Relaxed structures: Fm-3m LaSe(100) on P-3m1 Pr2O2S(01-11)

8 cells of LaSe(100) on 5 of Pr2O2S(01-11), with [01-3] along [10-1-1]; the film is strained by +3.9% and −0.1% in the plane and −0.4% along its normal. The learned potential PET-MAD placed the film on the substrate, for up to three pairs of terminations. DFT then relaxed up to 6 Å on each side of the interface, with the rest of the substrate held and the rest of the film rigid, and the same atoms of each slab alone.

The interface (32 La, 60 O, 60 Pr, 30 S and 32 Se atoms), relaxed in r2SCAN+rVV10:
214
Lattice="5.9954 7.6879 0 -13.9892 7.6879 0 0 0 43.2" pbc="T T F"
O -4 3.482 7.162
O -0.003 3.482 7.162
O -9.995 11.17 7.162
O -5.998 11.17 7.162
O -2.001 11.17 7.162
Pr -2.003 2.394 7.725
Pr -11.996 10.082 7.725
Pr -7.999 10.082 7.725
Pr -4.002 10.082 7.725
Pr -0.005 10.082 7.725
S -0.002 0.071 7.768
S -9.995 7.759 7.768
S -5.998 7.759 7.768
S -2.001 7.759 7.768
S 1.996 7.759 7.768
Pr -7.996 5.55 8.144
Pr -3.999 5.55 8.144
Pr -0.002 5.55 8.144
Pr 3.995 5.55 8.144
Pr -5.998 13.238 8.144
O -5.996 4.513 8.912
O -1.999 4.513 8.912
O 1.998 4.512 8.912
O -7.995 12.2 8.912
O -3.998 12.2 8.912
O -2 1.885 10.08
O -11.992 9.573 10.08
O -7.995 9.573 10.08
O -3.999 9.573 10.08
O -0.002 9.573 10.08
Pr -0.003 0.79 10.827
Pr -9.995 8.478 10.827
Pr -5.998 8.478 10.827
Pr -2.001 8.478 10.827
Pr 1.996 8.478 10.827
S -7.996 6.246 11.022
S -3.999 6.246 11.022
S -0.002 6.246 11.022
S 3.995 6.246 11.022
S -5.997 13.934 11.022
Pr -5.996 4.01 11.219
Pr -1.999 4.01 11.219
Pr 1.998 4.01 11.219
Pr -7.995 11.698 11.219
Pr -3.998 11.698 11.219
O -3.997 2.922 11.963
O 0 2.922 11.963
O -9.992 10.61 11.963
O -5.995 10.61 11.963
O -1.998 10.61 11.963
O 0 0.299 13.225
O -9.992 7.987 13.225
O -5.995 7.987 13.225
O -1.998 7.987 13.225
O 1.998 7.987 13.225
Pr -11.991 6.911 13.975
Pr -7.994 6.911 13.975
Pr -3.997 6.911 13.975
Pr 0 6.911 13.975
Pr 3.997 6.911 13.975
S -5.995 4.675 14.14
S -1.998 4.675 14.14
S 1.999 4.675 14.14
S -7.994 12.363 14.14
S -3.997 12.363 14.14
Pr -3.997 2.439 14.305
Pr 0 2.439 14.305
Pr -9.992 10.127 14.305
Pr -5.995 10.127 14.305
Pr -1.999 10.127 14.305
O -1.999 1.364 15.054
O -11.991 9.052 15.054
O -7.994 9.052 15.054
O -3.997 9.051 15.054
O 0 9.051 15.054
O -7.994 6.429 16.316
O -3.997 6.429 16.316
O 0 6.429 16.316
O 3.997 6.429 16.316
O -5.995 14.117 16.316
Pr -5.995 5.353 17.066
Pr -1.999 5.353 17.066
Pr 1.998 5.353 17.066
Pr -7.994 13.041 17.066
Pr -3.997 13.041 17.066
S -3.997 3.117 17.23
S 0 3.117 17.23
S -9.992 10.805 17.23
S -5.995 10.805 17.23
S -1.999 10.805 17.23
Pr -11.991 8.569 17.395
Pr -7.994 8.569 17.395
Pr -3.997 8.569 17.395
Pr 0 8.569 17.395
Pr 3.997 8.569 17.395
O -9.992 7.493 18.145
O -5.995 7.493 18.145
O -1.999 7.493 18.145
O 1.999 7.493 18.145
O -7.994 15.181 18.145
O -2.002 4.843 19.424
O -5.973 4.865 19.386
O 1.991 4.873 19.444
O -8.012 12.595 19.413
O -3.99 12.573 19.411
Pr -6.022 11.507 20.119
Pr -1.973 11.474 20.089
Pr -4.005 3.759 20.162
Pr -0.005 3.786 20.213
Pr -9.963 11.49 20.195
S -7.982 9.239 20.345
S 0.021 9.189 20.308
S -4.006 9.251 20.272
S -2.011 1.56 20.438
S -11.982 9.269 20.376
Pr -9.941 7.023 20.494
Pr -5.991 7.029 20.48
Pr -2.025 6.973 20.507
Pr 1.997 6.97 20.544
Pr -8.033 14.737 20.513
O -7.944 5.924 21.206
O -6.006 13.705 21.189
O -4.055 5.875 21.27
O -0.017 5.905 21.293
O 4.009 5.945 21.321
O -1.884 10.887 22.342
O -6.09 11.013 22.398
O -4.074 3.234 22.519
O -9.839 10.998 22.484
O 0.02 3.345 22.645
Pr -3.991 9.959 23.031
Pr -0.041 9.718 23.165
Pr -11.911 9.829 23.249
S -2.112 7.613 23.332
Pr -2.065 2.314 23.386
Pr -7.902 9.992 23.41
Pr -5.891 13.232 23.439
Pr -7.929 5.334 23.478
S -5.944 7.769 23.549
S -0.067 0.142 23.643
Pr -4.213 5.379 23.567
Pr -0.185 5.452 23.631
S -9.83 7.712 23.586
O -3.951 12.148 23.622
Pr 4.13 5.4 23.703
S 1.925 7.477 23.7
O -6.169 3.993 24.436
O -2.221 4.513 24.41
O -7.771 12.218 24.456
O 2.672 3.811 24.681
Se -3.649 2.248 26.609
Se 0.252 4.168 26.717
Se -11.8 7.858 26.687
Se -7.824 9.74 26.666
La -0.688 10.981 26.683
Se -3.794 11.777 26.69
La -0.631 1.151 26.799
La -2.574 5.089 26.8
Se -5.661 6.078 26.798
Se 4.171 6.052 26.818
La -8.931 6.987 26.807
La 1.256 7.132 26.815
Se -1.695 8.049 26.754
La -4.729 8.868 26.791
La -10.866 10.843 26.8
La -6.955 12.605 26.775
La -3.74 11.785 29.747
Se -0.744 1.235 29.799
La -3.709 2.191 29.753
La 0.243 4.125 29.775
Se -2.734 5.086 29.811
La -5.714 6.046 29.817
Se -8.745 6.974 29.792
Se 1.263 7.003 29.808
La -11.761 7.931 29.769
La -1.728 7.981 29.783
Se -4.733 8.923 29.779
La -7.752 9.853 29.788
Se -10.751 10.831 29.825
Se -0.719 10.859 29.767
Se -6.753 12.735 29.799
La 4.255 6.038 29.853
La -0.743 1.231 32.843
Se -3.744 2.194 32.804
Se 0.253 4.116 32.804
La -2.741 5.075 32.843
Se -5.743 6.038 32.804
Se 4.25 6.038 32.804
La -8.736 6.997 32.843
La 1.256 6.997 32.843
Se -11.738 7.96 32.804
Se -1.746 7.96 32.804
La -4.74 8.919 32.843
Se -7.741 9.882 32.804
La -10.735 10.841 32.843
La -0.743 10.841 32.843
Se -3.744 11.804 32.804
La -6.738 12.763 32.843
La -3.743 2.195 35.687
La 0.254 4.117 35.687
La -5.741 6.039 35.687
La 4.251 6.039 35.687
La -11.736 7.961 35.687
La -1.744 7.961 35.687
La -7.739 9.883 35.687
La -3.743 11.805 35.687
Se -0.744 1.235 35.967
Se -2.742 5.079 35.967
Se -8.737 7.001 35.967
Se 1.255 7.001 35.967
Se -4.741 8.923 35.967
Se -10.736 10.845 35.967
Se -0.744 10.845 35.967
Se -6.739 12.767 35.967

The strained slab of Fm-3m LaSe(100) alone (32 La and 32 Se atoms), relaxed in r2SCAN+rVV10:
64
Lattice="5.9954 7.6879 0 -13.9892 7.6879 0 0 0 22.4" pbc="T T F"
Se -3.736 2.17 6.513
Se 0.261 4.092 6.513
Se -5.734 6.014 6.513
Se 4.258 6.014 6.513
Se -11.73 7.936 6.513
Se -1.737 7.936 6.513
Se -7.733 9.858 6.513
Se -3.736 11.779 6.513
La -0.738 1.209 6.811
La -2.736 5.053 6.811
La -8.732 6.975 6.811
La 1.261 6.974 6.811
La -4.735 8.896 6.81
La -10.73 10.819 6.811
La -0.738 10.819 6.811
La -6.734 12.741 6.811
La -3.736 2.169 9.636
La 0.261 4.091 9.636
La -5.735 6.013 9.635
La 4.258 6.013 9.635
La -11.73 7.935 9.636
La -1.738 7.935 9.636
La -7.733 9.857 9.636
La -3.735 11.779 9.636
Se -0.737 1.207 9.719
Se -2.736 5.052 9.719
Se -8.731 6.974 9.72
Se 1.261 6.974 9.719
Se -4.735 8.896 9.719
Se -10.73 10.817 9.72
Se -0.737 10.817 9.719
Se -6.733 12.739 9.719
La -0.736 1.206 12.722
Se -3.737 2.17 12.683
Se 0.26 4.091 12.683
La -2.734 5.05 12.722
Se -5.736 6.013 12.683
Se 4.257 6.013 12.683
La -8.729 6.972 12.722
La 1.263 6.972 12.722
Se -11.731 7.935 12.683
Se -1.739 7.935 12.683
La -4.732 8.894 12.722
Se -7.734 9.857 12.683
La -10.728 10.816 12.722
La -0.736 10.816 12.722
Se -3.737 11.779 12.683
La -6.731 12.738 12.722
La -3.735 2.17 15.565
La 0.262 4.092 15.565
La -5.734 6.014 15.565
La 4.258 6.014 15.565
La -11.729 7.936 15.565
La -1.737 7.936 15.565
La -7.732 9.858 15.565
La -3.735 11.78 15.565
Se -0.737 1.21 15.845
Se -2.735 5.054 15.845
Se -8.73 6.976 15.845
Se 1.262 6.976 15.845
Se -4.733 8.898 15.845
Se -10.729 10.82 15.845
Se -0.737 10.82 15.845
Se -6.732 12.742 15.845
